Relaxed point defects in SrCa3O4 (Cmmm)

Each is one defect in a periodic cell, named by the atoms that it adds and removes. Nearby atoms may have rearranged, and its site needn't be the most stable one. Unless it was free, the lattice is the bulk crystal's, which may come from another functional.

One O vacancy (Ca27O35Sr9), relaxed in r2SCAN:
71
Lattice="0 0 -10.37 9.7839 0 -3.4567 14.6759 -10.3852 -3.4567" pbc="T T T"
O 19.578 -8.718 -15.564
Ca 14.679 -6.922 -13.828
O 17.069 -6.892 -13.827
Sr 19.558 -6.933 -13.826
O 12.179 -3.493 -13.827
O 19.579 -8.719 -12.089
Ca 12.231 -8.649 -12.1
O 14.666 -8.574 -12.092
O 14.672 -5.263 -12.095
Ca 7.338 -5.176 -12.095
Ca 12.228 -5.209 -12.099
O 9.781 -5.123 -12.097
O 9.775 -1.812 -12.092
Ca 7.339 -1.736 -12.1
Ca 17.114 -8.594 -12.042
Ca 12.222 -1.792 -12.042
O 12.274 -6.925 -10.368
Ca 14.666 -6.918 -10.364
O 17.074 -6.911 -10.362
Sr 4.882 -3.454 -10.369
O 7.382 -3.457 -10.368
Ca 9.774 -3.47 -10.364
O 12.181 -3.474 -10.362
Sr 14.682 -3.467 -10.366
Ca 4.938 0 -10.369
O 7.295 0 -10.369
Ca 12.236 -8.652 -8.637
Ca 17.124 -8.657 -8.642
O 19.568 -8.721 -8.642
Ca 22.008 -8.657 -8.645
O 14.676 -8.58 -8.641
O 14.674 -5.266 -8.642
Ca 7.332 -5.179 -8.646
Ca 12.224 -5.195 -8.644
O 9.778 -5.122 -8.642
O 9.783 -1.806 -8.642
O 4.903 -1.667 -8.632
Ca 7.344 -1.73 -8.637
Sr 9.791 -6.918 -6.91
O 12.277 -6.924 -6.914
Ca 14.667 -6.917 -6.918
O 17.074 -6.911 -6.922
O 7.385 -3.461 -6.913
Ca 9.775 -3.467 -6.918
O 12.182 -3.474 -6.922
Sr 0.005 0 -6.917
O 2.493 0 -6.89
Ca 4.889 0 -6.917
O 7.292 0 -6.912
O 14.667 -8.574 -5.192
Ca 17.114 -8.593 -5.242
O 14.673 -5.262 -5.188
Ca 7.342 -5.19 -5.185
Ca 12.235 -5.206 -5.182
O 9.784 -5.119 -5.188
O 9.775 -1.81 -5.192
Ca 12.222 -1.792 -5.242
Ca 2.448 -1.728 -5.185
O 4.892 -1.664 -5.186
Ca 7.333 -1.731 -5.188
Sr 9.791 -6.916 -3.461
O 12.278 -6.927 -3.458
Sr 4.9 -3.467 -3.463
O 7.386 -3.461 -3.458
Ca 9.787 -3.461 -3.458
Sr 0.004 0 -3.453
O 2.493 0 -3.481
Ca 4.887 0 -3.453
O 7.285 0 -3.459
Sr 9.756 0.001 -3.458
O 4.903 -1.667 -1.737
